Relaxed structures from a DFT study of these cases:
- the reaction Hf(NMe2)4 → Hf(NMe2)3* + NMe2* (Hf(NMe2)4 = tetrakis(dimethylamido)hafnium) at a full inhibitor layer of butanethiol (bound by BuSH → C4H9* + S* + ½ H2; 2.7 per nm²), less one molecule per cell, on bare W(110)
- tetrakis(dimethylamido)hafnium adsorbed on a full inhibitor layer of butanethiol (bound by BuSH → C4H9* + S* + ½ H2; 2.7 per nm²), less one molecule per cell, on bare W(110)
- the reaction Hf(NMe2)4 → C8H23HfN4* + H* (by C-H scission; Hf(NMe2)4 = tetrakis(dimethylamido)hafnium) at a full inhibitor layer of butanethiol (bound by BuSH → C4H9* + S* + ½ H2; 2.7 per nm²), less one molecule per cell, on bare W(110)
- the reaction Hf(NMe2)4 → Hf(NMe2)3* + NMe2* (Hf(NMe2)4 = tetrakis(dimethylamido)hafnium) at a full inhibitor layer of butanethiol (bound by BuSH → C4H9* + S* + ½ H2; 2.7 per nm²) on bare W(110)
- the reaction [S]* + Hf(NMe2)4 → NMe2* + [S]Hf(NMe2)3 (Hf(NMe2)4 = tetrakis(dimethylamido)hafnium) at a full inhibitor layer of butanethiol (bound by BuSH → C4H9* + S* + ½ H2; 2.7 per nm²), less one molecule per cell, on bare W(110)
- the reaction Hf(NMe2)4 → C8H23HfN4* + H* (by C-H scission; Hf(NMe2)4 = tetrakis(dimethylamido)hafnium) at a full inhibitor layer of butanethiol (bound by BuSH → C4H9* + S* + ½ H2; 2.7 per nm²) on bare W(110)
- tetrakis(dimethylamido)hafnium adsorbed on a full inhibitor layer of butanethiol (bound by BuSH → C4H9* + S* + ½ H2; 2.7 per nm²) on bare W(110)
- the reaction [S]* + Hf(NMe2)4 → NMe2* + [S]Hf(NMe2)3* (Hf(NMe2)4 = tetrakis(dimethylamido)hafnium) at a full inhibitor layer of butanethiol (bound by BuSH → C4H9* + S* + ½ H2; 2.7 per nm²) on bare W(110)

They can include metastable forms and reference structures, such as a clean host or a free molecule. Learned potentials proposed many of the starting structures, and made any amorphous part.

A slab (C16H36S4W84), relaxed in r2SCAN+rVV10 with the first 42 atoms held:
140
Lattice="12.9382 0 0 -5.9863 11.47 0 0 0 25" pbc="T T F"
W 3.862 0.273 6
W 11.586 0.819 6
W 6.373 1.365 6
W 1.159 1.912 6
W 8.883 2.458 6
W 3.669 3.004 6
W -1.545 3.55 6
W 6.179 4.096 6
W 0.965 4.643 6
W 8.69 5.189 6
W 3.476 5.735 6
W -1.738 6.281 6
W 5.986 6.827 6
W 0.772 7.374 6
W 8.497 7.92 6
W 3.283 8.466 6
W -1.931 9.012 6
W 5.793 9.558 6
W 0.579 10.104 6
W -4.635 10.651 6
W 3.09 11.197 6
W 0 0 8.235
W 7.724 0.546 8.235
W 2.51 1.092 8.235
W 10.235 1.639 8.235
W 5.021 2.185 8.235
W -0.193 2.731 8.235
W 7.531 3.277 8.235
W 2.317 3.823 8.235
W 10.042 4.37 8.235
W 4.828 4.916 8.235
W -0.386 5.462 8.235
W 7.338 6.008 8.235
W 2.124 6.554 8.235
W -3.09 7.101 8.235
W 4.635 7.647 8.235
W -0.579 8.193 8.235
W 7.145 8.739 8.235
W 1.931 9.285 8.235
W -3.283 9.832 8.235
W 4.441 10.378 8.235
W -0.772 10.924 8.235
W 3.869 0.257 10.437
W -1.542 3.551 10.426
W 11.586 0.821 10.481
W 6.378 1.36 10.477
W 1.162 1.908 10.473
W 8.884 2.445 10.496
W 3.674 3.002 10.478
W 6.195 4.116 10.489
W 0.983 4.632 10.467
W 8.697 5.191 10.478
W 3.472 5.731 10.489
W -1.737 6.276 10.476
W 5.972 6.836 10.465
W 0.77 7.36 10.483
W 8.482 7.92 10.462
W 3.265 8.481 10.463
W -1.941 9.01 10.484
W 5.796 9.572 10.459
W 0.579 10.117 10.474
W -4.634 10.658 10.492
W 3.089 11.206 10.492
W 2.584 1.095 12.625
W 5.033 2.219 12.592
W -0.237 2.765 12.609
W 10.032 4.329 12.648
W 4.691 7.697 12.609
W 7.173 8.778 12.627
W 1.946 9.179 12.646
W 4.436 10.378 12.634
W 0.045 0.004 12.682
W 10.259 1.614 12.711
W 7.498 3.22 12.66
W 2.319 3.872 12.683
W 4.773 4.866 12.678
W -0.401 5.455 12.654
W 7.386 6.056 12.713
W 2.083 6.556 12.716
W -3.114 7.139 12.651
W -0.593 8.22 12.652
W -3.272 9.865 12.701
W -0.757 10.897 12.651
W 7.682 0.514 12.777
S 1.331 2.21 14.357
S 8.413 4.598 14.418
S 5.604 6.333 14.4
S -1.505 6.762 14.395
C 9.744 0.299 14.49
H 10.79 2.288 14.545
C 7.727 9.904 14.486
C 2.301 7.872 14.637
H 2.452 9.002 14.637
H 4.201 10.747 14.713
H -0.535 10.817 14.661
C 0.471 11.366 14.662
H -3.013 10.263 14.766
H 7.191 10.862 14.753
H 8.729 0.235 14.907
H 7.03 9.135 14.892
H 3.314 7.594 14.959
H 1.057 10.576 15.15
C 10.527 1.379 15.218
C -3.926 9.856 15.307
H 6.937 1.911 15.353
H 11.526 1.016 15.474
H 5.27 1.474 15.549
H -3.688 8.817 15.548
C 6.292 1.072 15.64
H 0.395 8.096 15.625
C 1.35 7.591 15.799
H 1.119 6.52 15.852
H 8.871 2.393 16.129
H 10.851 3.944 16.228
H 1.635 0.231 16.326
C 9.859 2.027 16.421
C -4.004 10.695 16.582
H -1.953 11.312 16.663
C 10.697 3.167 16.982
H 7.639 0.362 17.146
C 6.596 0.695 17.087
C 1.927 8.057 17.133
H 2.204 9.117 17.05
H 9.704 1.256 17.184
H -4.768 10.246 17.227
H -1.258 2.813 17.301
H 2.856 7.514 17.338
C -2.668 10.781 17.294
H 0.009 11.302 17.386
H -2.259 9.788 17.501
H 6.971 2.722 17.756
H 10.207 3.629 17.841
C 6.368 1.857 18.043
H 5.322 2.171 18.027
H 0.029 8.444 18.103
H -2.743 11.321 18.239
C 0.944 7.874 18.282
H 0.66 6.824 18.388
H 6.625 1.592 19.07
H 1.366 8.206 19.233

A slab (C16H36S4W84), relaxed in r2SCAN+rVV10 with the first 42 atoms held:
140
Lattice="12.9382 0 0 -5.9863 11.47 0 0 0 25" pbc="T T F"
W 3.862 0.273 6
W 11.586 0.819 6
W 6.373 1.365 6
W 1.159 1.912 6
W 8.883 2.458 6
W 3.669 3.004 6
W -1.545 3.55 6
W 6.179 4.096 6
W 0.965 4.643 6
W 8.69 5.189 6
W 3.476 5.735 6
W -1.738 6.281 6
W 5.986 6.827 6
W 0.772 7.374 6
W 8.497 7.92 6
W 3.283 8.466 6
W -1.931 9.012 6
W 5.793 9.558 6
W 0.579 10.104 6
W -4.635 10.651 6
W 3.09 11.197 6
W 0 0 8.235
W 7.724 0.546 8.235
W 2.51 1.092 8.235
W 10.235 1.639 8.235
W 5.021 2.185 8.235
W -0.193 2.731 8.235
W 7.531 3.277 8.235
W 2.317 3.823 8.235
W 10.042 4.37 8.235
W 4.828 4.916 8.235
W -0.386 5.462 8.235
W 7.338 6.008 8.235
W 2.124 6.554 8.235
W -3.09 7.101 8.235
W 4.635 7.647 8.235
W -0.579 8.193 8.235
W 7.145 8.739 8.235
W 1.931 9.285 8.235
W -3.283 9.832 8.235
W 4.441 10.378 8.235
W -0.772 10.924 8.235
W -1.551 3.546 10.435
W 8.474 7.911 10.445
W 3.268 8.478 10.437
W 3.874 0.271 10.461
W 11.584 0.825 10.484
W 6.362 1.362 10.462
W 1.156 1.899 10.482
W 8.888 2.466 10.484
W 3.667 2.982 10.497
W 6.18 4.111 10.497
W 0.988 4.626 10.453
W 8.7 5.191 10.487
W 3.479 5.735 10.479
W -1.732 6.275 10.482
W 5.98 6.845 10.482
W 0.76 7.365 10.49
W -1.938 9.007 10.474
W 5.79 9.567 10.483
W 0.565 10.089 10.466
W -4.643 10.655 10.498
W 3.088 11.21 10.466
W 7.748 0.528 12.646
W -0.207 2.709 12.619
W 7.513 3.212 12.625
W -0.363 5.397 12.626
W -3.117 7.169 12.63
W 4.605 7.722 12.621
W 1.915 9.276 12.597
W -3.269 9.782 12.601
W 4.379 10.373 12.63
W -0.771 10.924 12.636
W 2.585 1.058 12.697
W 10.265 1.638 12.707
W 5.051 2.206 12.73
W 2.315 3.87 12.677
W 10.048 4.387 12.697
W 4.769 4.903 12.656
W 7.377 6.057 12.714
W 2.057 6.523 12.653
W 7.145 8.789 12.734
W -5.931 11.407 12.708
W -0.56 8.182 12.759
C 9.453 0.364 14.391
C 4.346 0.859 14.403
S 1.355 2.389 14.407
S 8.328 4.522 14.425
S -1.74 6.292 14.37
S 5.601 6.445 14.396
C 1.2 8.092 14.41
H 2.036 8.886 14.517
H 8.35 0.228 14.637
H 10.57 2.302 14.597
H 1.795 7.122 14.608
H 3.291 0.656 14.716
H 5.473 2.792 14.651
C 7.342 9.911 14.668
H 3.914 10.85 14.718
H -1.12 11.352 14.672
H -3.391 9.935 14.821
H 7.08 11.009 14.776
C 9.998 1.507 15.224
H 6.506 9.451 15.218
C 4.902 1.984 15.26
C -4.298 9.695 15.438
H 9.167 2.107 15.606
H -0.284 9.086 15.641
H 4.076 2.554 15.694
H -4.197 8.63 15.671
H 6.723 1.016 15.816
C 0.473 8.302 15.758
H 11.812 0.589 15.902
H -0.058 7.388 16.032
C 10.978 1.15 16.331
C 5.898 1.533 16.321
H -0.937 3.056 16.343
H 1.752 0.123 16.452
H 6.927 3.426 16.55
H 1.963 9.612 16.592
C -4.168 10.528 16.711
H -2.011 10.434 16.81
C 1.442 8.689 16.876
H 10.472 0.478 17.034
H 5.402 0.79 16.954
C 11.491 2.392 17.045
H 2.212 7.915 16.966
C 6.419 2.683 17.168
H -5.032 10.314 17.351
H 10.668 2.953 17.496
C -2.873 10.238 17.454
H 5.601 3.186 17.69
H -0.74 2.133 17.834
H -2.819 9.189 17.755
H 7.127 2.326 17.919
H -0.002 9.694 18.143
C 0.732 8.887 18.208
H -2.768 10.854 18.35
H 0.199 7.981 18.506
H 1.437 9.138 19.001

A slab (C24H60HfN4S4W84), relaxed in r2SCAN+rVV10 with the first 42 atoms held:
177
Lattice="12.9382 0 0 -5.9863 11.47 0 0 0 30" pbc="T T F"
W 3.862 0.273 6
W 11.586 0.819 6
W 6.373 1.365 6
W 1.159 1.912 6
W 8.883 2.458 6
W 3.669 3.004 6
W -1.545 3.55 6
W 6.179 4.096 6
W 0.965 4.643 6
W 8.69 5.189 6
W 3.476 5.735 6
W -1.738 6.281 6
W 5.986 6.827 6
W 0.772 7.374 6
W 8.497 7.92 6
W 3.283 8.466 6
W -1.931 9.012 6
W 5.793 9.558 6
W 0.579 10.104 6
W -4.635 10.651 6
W 3.09 11.197 6
W 0 0 8.235
W 7.724 0.546 8.235
W 2.51 1.092 8.235
W 10.235 1.639 8.235
W 5.021 2.185 8.235
W -0.193 2.731 8.235
W 7.531 3.277 8.235
W 2.317 3.823 8.235
W 10.042 4.37 8.235
W 4.828 4.916 8.235
W -0.386 5.462 8.235
W 7.338 6.008 8.235
W 2.124 6.554 8.235
W -3.09 7.101 8.235
W 4.635 7.647 8.235
W -0.579 8.193 8.235
W 7.145 8.739 8.235
W 1.931 9.285 8.235
W -3.283 9.832 8.235
W 4.441 10.378 8.235
W -0.772 10.924 8.235
W -1.556 3.565 10.43
W 0.98 4.622 10.426
W 3.281 8.48 10.446
W 3.887 0.253 10.451
W 11.583 0.829 10.483
W 6.377 1.366 10.462
W 1.166 1.913 10.462
W 8.891 2.473 10.484
W 3.685 3.022 10.482
W 6.189 4.112 10.507
W 8.7 5.196 10.503
W 3.486 5.716 10.504
W -1.745 6.29 10.477
W 5.978 6.821 10.487
W 0.762 7.372 10.474
W 8.479 7.937 10.471
W -1.94 9.013 10.467
W 5.792 9.574 10.474
W 0.579 10.08 10.483
W -4.645 10.665 10.484
W 3.095 11.198 10.475
W 2.114 6.523 12.531
W 7.806 0.516 12.616
W 2.573 1.121 12.553
W -0.235 2.782 12.592
W 7.491 3.223 12.646
W -0.364 5.423 12.592
W -3.102 7.2 12.648
W 4.668 7.719 12.643
W 7.192 8.783 12.62
W -0.749 10.927 12.629
W 0.038 0.028 12.72
W 10.267 1.666 12.687
W 5.085 2.131 12.716
W 10.021 4.413 12.735
W 1.877 9.239 12.662
W -3.27 9.843 12.732
W 4.428 10.355 12.654
W 2.305 3.782 12.756
W 4.731 4.824 12.81
W 7.374 6.066 12.75
W -0.545 8.187 12.783
S 1.121 1.879 14.342
C 9.479 0.36 14.363
S -1.745 6.229 14.372
C -4.983 10.004 14.436
N 3.256 4.51 14.518
S 8.271 4.505 14.514
S 5.632 6.414 14.452
H 2.738 6.597 14.542
H 10.722 2.212 14.63
H -2.703 9.963 14.625
H -0.544 11.216 14.597
H 8.397 0.238 14.653
C 5.188 0.867 14.657
C 0.672 8.398 14.699
H 1.616 9.047 14.742
H 3.93 10.822 14.662
H 7.259 10.843 14.723
H 1.053 7.395 14.874
H 7.457 9.115 14.879
H 4.216 0.805 15.159
C 10.112 1.441 15.23
H 7.098 1.792 15.189
H 3.841 2.62 15.202
C 2.7 5.681 15.179
C -3.671 10.273 15.173
H -3.568 11.35 15.305
H 1.686 5.485 15.544
C 3.599 3.591 15.607
C 6.212 1.394 15.695
H 9.329 2.064 15.668
H 5.436 8.818 15.675
H 11.838 0.316 15.752
H 3.329 6.003 16.02
C -0.071 8.702 16.005
H -0.54 9.684 15.997
H -0.886 7.976 16.094
H 1.061 10.962 16.086
H 5.77 2.25 16.209
H 4.461 3.983 16.156
C 11.078 0.905 16.274
H 2.75 3.485 16.296
H -0.757 2.759 16.483
H -3.894 8.577 16.477
C -3.538 9.609 16.537
Hf 7.161 6.054 16.597
C 6.632 0.307 16.684
H 9.454 4.044 16.82
C 5.423 8.773 16.764
H -2.484 9.56 16.816
H 10.53 0.206 16.915
C 11.739 1.985 17.116
H -2.09 5.075 17.109
H 4.384 8.558 17.072
H 1.711 9.226 17.098
H 1.286 7.535 17.184
C 0.859 8.546 17.212
H 5.666 9.768 17.153
H -0.254 11.37 17.157
N 6.335 7.777 17.286
H 8.449 1.294 17.388
H -5.361 10.47 17.351
C 9.847 4.816 17.483
N 8.983 5.979 17.53
C -4.296 10.414 17.583
H -3.911 11.438 17.621
H -0.403 1.565 17.733
C 7.648 0.657 17.768
H 11.016 2.461 17.78
N 6.044 4.845 17.782
H 7.534 3.368 17.904
H 4.34 6.066 17.964
H -2.393 7.287 18.056
H 2.125 11.217 18.156
H 4.067 4.354 18.325
H 5.924 2.841 18.393
C 6.626 3.686 18.416
C 4.787 5.179 18.416
C -3.368 6.949 18.431
H 9.966 4.378 18.486
H -4 7.826 18.547
H 7.194 1.169 18.615
C 0.194 8.772 18.563
H -0.295 9.748 18.613
H -4.188 9.986 18.581
C 6.365 7.875 18.743
H -0.565 8.012 18.76
H 6.831 8.813 19.071
H 6.919 7.047 19.193
H 5.347 7.854 19.153
H -3.202 6.514 19.428
H 0.922 8.727 19.376
H 6.878 3.877 19.471
H 4.92 5.372 19.491

A slab (C18H42NS3W84), relaxed in r2SCAN+rVV10 with the first 42 atoms held:
148
Lattice="12.9382 0 0 -5.9863 11.47 0 0 0 30" pbc="T T F"
W 3.862 0.273 6
W 11.586 0.819 6
W 6.373 1.365 6
W 1.159 1.912 6
W 8.883 2.458 6
W 3.669 3.004 6
W -1.545 3.55 6
W 6.179 4.096 6
W 0.965 4.643 6
W 8.69 5.189 6
W 3.476 5.735 6
W -1.738 6.281 6
W 5.986 6.827 6
W 0.772 7.374 6
W 8.497 7.92 6
W 3.283 8.466 6
W -1.931 9.012 6
W 5.793 9.558 6
W 0.579 10.104 6
W -4.635 10.651 6
W 3.09 11.197 6
W 0 0 8.235
W 7.724 0.546 8.235
W 2.51 1.092 8.235
W 10.235 1.639 8.235
W 5.021 2.185 8.235
W -0.193 2.731 8.235
W 7.531 3.277 8.235
W 2.317 3.823 8.235
W 10.042 4.37 8.235
W 4.828 4.916 8.235
W -0.386 5.462 8.235
W 7.338 6.008 8.235
W 2.124 6.554 8.235
W -3.09 7.101 8.235
W 4.635 7.647 8.235
W -0.579 8.193 8.235
W 7.145 8.739 8.235
W 1.931 9.285 8.235
W -3.283 9.832 8.235
W 4.441 10.378 8.235
W -0.772 10.924 8.235
W -1.558 3.564 10.444
W 0.981 4.623 10.434
W 3.279 8.477 10.435
W 3.878 0.254 10.455
W 11.587 0.828 10.489
W 6.374 1.365 10.465
W 1.169 1.912 10.479
W 8.885 2.459 10.474
W 3.692 3.017 10.507
W 6.195 4.1 10.481
W 8.705 5.195 10.453
W 3.489 5.713 10.502
W -1.741 6.299 10.476
W 5.979 6.81 10.484
W 0.759 7.373 10.477
W 8.48 7.935 10.47
W -1.949 9.008 10.476
W 5.792 9.574 10.481
W 0.575 10.083 10.475
W -4.644 10.662 10.503
W 3.094 11.2 10.48
W 2.11 6.519 12.541
W 7.776 0.519 12.626
W 2.586 1.103 12.603
W -0.203 2.765 12.605
W 7.537 3.295 12.603
W 10.02 4.383 12.637
W -0.344 5.427 12.608
W 4.61 7.739 12.64
W 7.138 8.743 12.617
W -0.79 10.927 12.62
W 0.045 0.022 12.745
W 10.253 1.678 12.707
W 5.094 2.153 12.692
W 7.367 5.988 12.659
W -3.122 7.13 12.654
W 1.879 9.248 12.657
W -3.307 9.805 12.741
W 4.417 10.382 12.658
W 2.33 3.806 12.776
W 4.769 4.88 12.828
W -0.548 8.223 12.778
C 9.45 0.385 14.38
S 1.123 1.853 14.381
S -1.843 6.039 14.377
S 5.828 6.584 14.398
C -5.08 9.923 14.437
N 3.291 4.636 14.529
H 2.688 6.727 14.509
H 8.36 0.23 14.641
C 4.875 0.847 14.582
H 10.586 2.304 14.634
H -0.918 11.196 14.629
C 0.675 8.564 14.68
H 1.799 8.791 14.662
H -2.816 9.87 14.705
H 7.245 10.824 14.731
H 3.925 10.868 14.696
H 7.216 9.096 14.813
H 3.851 0.866 14.983
H 0.695 7.504 14.955
C 10.012 1.506 15.244
C 2.725 5.823 15.167
H 3.862 2.77 15.278
C -3.805 9.939 15.282
H 6.805 0.961 15.533
H 6.011 2.498 15.476
C 5.823 1.432 15.649
H 1.739 5.612 15.594
H 9.188 2.094 15.657
C 3.611 3.75 15.651
H -3.974 7.859 15.776
H -3.71 10.912 15.778
H 11.798 0.505 15.864
C 0.178 9.323 15.916
H -0.915 9.394 15.906
H 0.562 10.347 15.91
H 3.392 6.198 15.957
H 4.457 4.155 16.221
C 10.99 1.08 16.328
H 2.749 3.659 16.324
C -3.773 8.8 16.3
H -0.875 2.958 16.396
H -2.765 8.711 16.715
H 10.471 0.4 17.014
H 7.137 9.063 17.049
C 5.328 1.228 17.078
C 11.556 2.274 17.081
H 5.119 0.166 17.237
H 4.371 1.744 17.211
H 0.21 7.598 17.187
H 1.707 8.51 17.195
C 0.615 8.617 17.201
C 8.162 9.016 17.426
H 10.762 2.831 17.584
H -0.659 1.961 17.836
H 7.294 1.209 17.993
H 6.529 2.797 17.969
H -4.572 9.949 17.959
C 6.337 1.729 18.102
H 8.207 8.199 18.147
C 0.173 9.328 18.473
H -0.914 9.452 18.498
H 0.617 10.323 18.546
H 5.991 1.576 19.126
H 0.463 8.768 19.364

A molecule (C6H18HfN3S, net moment 1 μB), relaxed in r2SCAN+rVV10:
29
C6H18HfN3S
S -2.166 -0.29 -2.265
Hf -0.602 -0.171 -0.545
C 2.334 -1.092 -1.192
N 1.25 -0.177 -1.466
C 1.595 0.782 -2.492
H 3.233 -0.556 -0.853
H 2.051 -1.812 -0.424
H 2.615 -1.65 -2.096
H 0.746 1.425 -2.723
H 1.885 0.273 -3.421
H 2.441 1.411 -2.183
C -1.193 1.859 1.783
N -0.929 1.651 0.379
C -0.911 2.894 -0.36
H -1.217 0.91 2.319
H -2.16 2.359 1.932
H -0.426 2.499 2.243
H -1.864 3.428 -0.251
H -0.115 3.561 0
H -0.759 2.711 -1.425
C 0.264 -1.554 1.854
N -0.724 -1.667 0.8
C -1.575 -2.827 0.954
H 0.895 -0.663 1.707
H -0.198 -1.458 2.847
H 0.939 -2.422 1.884
H -2.299 -2.87 0.142
H -0.989 -3.757 0.945
H -2.124 -2.797 1.906

A slab (C20H51HfN4S3W84), relaxed in r2SCAN+rVV10 with the first 42 atoms held:
163
Lattice="12.9382 0 0 -5.9863 11.47 0 0 0 27.5" pbc="T T F"
W 3.862 0.273 6
W 11.586 0.819 6
W 6.373 1.365 6
W 1.159 1.912 6
W 8.883 2.458 6
W 3.669 3.004 6
W -1.545 3.55 6
W 6.179 4.096 6
W 0.965 4.643 6
W 8.69 5.189 6
W 3.476 5.735 6
W -1.738 6.281 6
W 5.986 6.827 6
W 0.772 7.374 6
W 8.497 7.92 6
W 3.283 8.466 6
W -1.931 9.012 6
W 5.793 9.558 6
W 0.579 10.104 6
W -4.635 10.651 6
W 3.09 11.197 6
W 0 0 8.235
W 7.724 0.546 8.235
W 2.51 1.092 8.235
W 10.235 1.639 8.235
W 5.021 2.185 8.235
W -0.193 2.731 8.235
W 7.531 3.277 8.235
W 2.317 3.823 8.235
W 10.042 4.37 8.235
W 4.828 4.916 8.235
W -0.386 5.462 8.235
W 7.338 6.008 8.235
W 2.124 6.554 8.235
W -3.09 7.101 8.235
W 4.635 7.647 8.235
W -0.579 8.193 8.235
W 7.145 8.739 8.235
W 1.931 9.285 8.235
W -3.283 9.832 8.235
W 4.441 10.378 8.235
W -0.772 10.924 8.235
W 3.871 0.251 10.44
W 6.371 1.362 10.441
W -1.561 3.562 10.444
W 11.588 0.828 10.485
W 1.161 1.917 10.475
W 8.892 2.46 10.488
W 3.683 3.018 10.485
W 6.187 4.1 10.48
W 0.993 4.638 10.458
W 8.685 5.192 10.501
W 3.477 5.718 10.482
W -1.745 6.274 10.472
W 5.968 6.817 10.469
W 0.769 7.378 10.492
W 8.481 7.944 10.456
W 3.285 8.461 10.48
W -1.931 9.004 10.481
W 5.805 9.579 10.47
W 0.58 10.103 10.467
W -4.636 10.672 10.491
W 3.095 11.193 10.481
W 7.752 0.498 12.642
W 2.608 1.118 12.595
W 5.053 2.184 12.597
W -0.244 2.774 12.601
W 7.484 3.187 12.645
W -0.368 5.452 12.627
W -3.12 7.175 12.638
W 4.663 7.651 12.587
W 7.153 8.704 12.618
W 4.437 10.369 12.64
W -0.756 10.919 12.586
W 0.051 0.038 12.727
W 10.248 1.64 12.709
W 2.307 3.85 12.701
W 10.033 4.386 12.748
W 7.357 6.036 12.651
W 2.076 6.559 12.663
W -0.613 8.21 12.662
W 1.905 9.206 12.715
W -3.307 9.841 12.748
W 4.822 4.865 12.799
C 9.427 0.333 14.372
S 1.196 1.965 14.354
S 8.148 4.57 14.44
S -1.855 6.092 14.383
C -5.016 9.98 14.371
H 8.329 0.196 14.638
H 10.557 2.267 14.615
C 1.83 8.093 14.649
H -2.748 10.092 14.645
H 2.089 6.976 14.677
H 7.345 9.075 14.722
H 3.902 10.817 14.692
H 7.221 10.822 14.674
H 2.669 4.792 14.863
H 4.404 7.083 15.024
N 4.806 4.969 15.083
H -0.333 8.148 15.093
H 2.726 8.503 15.145
H 5.598 0.117 15.198
C 9.993 1.458 15.226
C -3.755 10.119 15.221
H 4.476 1.466 15.373
C 3.496 4.474 15.544
H 6.055 6.639 15.457
H 9.17 2.048 15.64
H 3.475 3.382 15.582
C 5.011 6.34 15.581
C 0.643 8.233 15.609
H -3.724 11.133 15.633
H 11.802 0.491 15.834
C 5.225 0.877 15.918
H -3.67 8.083 15.879
H 0.646 9.252 16.016
C 10.987 1.053 16.302
H -0.907 2.95 16.346
H 0.643 6.204 16.286
C -3.617 9.081 16.325
N 6.293 1.696 16.426
Hf 6.275 3.739 16.359
H 3.241 4.862 16.536
H 8.593 6.074 16.472
H 4.718 6.427 16.636
H 7.575 0.041 16.695
H 4.706 0.333 16.727
C 0.672 7.204 16.736
H -2.62 9.173 16.765
H 10.485 0.368 16.997
C 11.534 2.266 17.04
H 7.252 9.105 17.003
H -1.433 7.21 17.229
C 7.181 0.904 17.254
H 9.821 5.127 17.312
H 1.637 7.284 17.252
C 8.783 5.492 17.372
C -4.679 9.257 17.403
H 10.727 2.818 17.528
N 7.832 4.41 17.523
H 8.032 1.492 17.6
C -0.472 7.351 17.728
H -0.68 1.976 17.803
H 3.984 2.132 17.764
H -4.64 10.262 17.831
N 5.027 3.947 17.988
H 6.659 0.502 18.136
H 8.731 6.174 18.235
H -0.472 8.344 18.188
H 8.402 8.541 18.213
C 4.006 3.013 18.405
H 2.998 3.462 18.381
H -0.403 6.612 18.529
H 5.845 5.775 18.623
H 4.082 5.661 18.813
C 7.982 3.834 18.851
C 5.028 5.094 18.869
H 7.23 3.068 19.042
H 8.977 3.38 18.98
H 4.175 2.674 19.439
H 7.879 4.603 19.631
H 5.147 4.789 19.921

A slab (C12H27S3W84), relaxed in r2SCAN+rVV10 with the first 42 atoms held:
126
Lattice="12.9382 0 0 -5.9863 11.47 0 0 0 25" pbc="T T F"
W 3.862 0.273 6
W 11.586 0.819 6
W 6.373 1.365 6
W 1.159 1.912 6
W 8.883 2.458 6
W 3.669 3.004 6
W -1.545 3.55 6
W 6.179 4.096 6
W 0.965 4.643 6
W 8.69 5.189 6
W 3.476 5.735 6
W -1.738 6.281 6
W 5.986 6.827 6
W 0.772 7.374 6
W 8.497 7.92 6
W 3.283 8.466 6
W -1.931 9.012 6
W 5.793 9.558 6
W 0.579 10.104 6
W -4.635 10.651 6
W 3.09 11.197 6
W 0 0 8.235
W 7.724 0.546 8.235
W 2.51 1.092 8.235
W 10.235 1.639 8.235
W 5.021 2.185 8.235
W -0.193 2.731 8.235
W 7.531 3.277 8.235
W 2.317 3.823 8.235
W 10.042 4.37 8.235
W 4.828 4.916 8.235
W -0.386 5.462 8.235
W 7.338 6.008 8.235
W 2.124 6.554 8.235
W -3.09 7.101 8.235
W 4.635 7.647 8.235
W -0.579 8.193 8.235
W 7.145 8.739 8.235
W 1.931 9.285 8.235
W -3.283 9.832 8.235
W 4.441 10.378 8.235
W -0.772 10.924 8.235
W -1.546 3.547 10.416
W 5.97 6.841 10.436
W 3.879 0.246 10.45
W 11.59 0.823 10.479
W 6.38 1.375 10.464
W 1.166 1.9 10.472
W 8.877 2.457 10.484
W 3.671 2.994 10.476
W 6.178 4.108 10.485
W 0.975 4.633 10.47
W 8.681 5.204 10.485
W 3.471 5.732 10.484
W -1.746 6.281 10.5
W 0.773 7.368 10.49
W 8.487 7.925 10.486
W 3.276 8.464 10.475
W -1.947 8.99 10.491
W 5.8 9.57 10.474
W 0.579 10.114 10.46
W -4.631 10.66 10.498
W 3.096 11.203 10.482
W 2.614 1.087 12.621
W 5.063 2.192 12.624
W -0.244 2.776 12.607
W 10.057 4.301 12.609
W 4.808 4.881 12.618
W 4.625 7.676 12.649
W 7.123 8.714 12.631
W 1.914 9.222 12.643
W 4.462 10.433 12.634
W -0.746 10.929 12.59
W 0.058 0.019 12.716
W 7.763 0.533 12.67
W 10.243 1.636 12.711
W 7.513 3.287 12.687
W 2.339 3.807 12.659
W -0.423 5.452 12.656
W 7.273 6.056 12.654
W 2.132 6.525 12.728
W -3.127 7.084 12.741
W -0.57 8.242 12.661
W -3.307 9.816 12.745
C 9.45 0.364 14.41
S 1.272 2.089 14.352
S 8.515 4.886 14.373
S -1.355 6.853 14.437
C 2.901 7.843 14.387
C -5.025 9.964 14.397
H 10.564 2.303 14.62
H 1.76 5.9 14.589
H 8.363 0.213 14.691
H 3.985 7.94 14.699
H 2.461 8.855 14.657
H -2.751 9.946 14.669
H 7.265 10.844 14.702
H 3.943 10.855 14.712
H 7.297 9.094 14.758
C 10.026 1.498 15.248
C 2.233 6.766 15.221
C -3.754 10.034 15.242
H 4.026 5.679 15.637
H 9.206 2.08 15.679
H 1.341 7.168 15.71
H -3.66 11.04 15.66
H 11.866 0.565 15.807
H -3.74 7.983 15.88
H 2.128 4.135 16.164
C 3.152 6.04 16.193
C 11.05 1.103 16.3
H -0.891 3.025 16.342
C -3.662 8.975 16.336
H -1.503 8.996 16.477
C 2.455 4.884 16.891
H 3.517 6.77 16.924
H 10.581 0.4 16.998
C 11.591 2.318 17.04
H -4.529 9.096 16.995
C -2.372 9.099 17.132
H 1.573 5.225 17.439
H 10.792 2.842 17.568
H 3.124 4.39 17.597
H -2.31 10.071 17.627
H -0.589 2.032 17.77
H -2.307 8.324 17.896
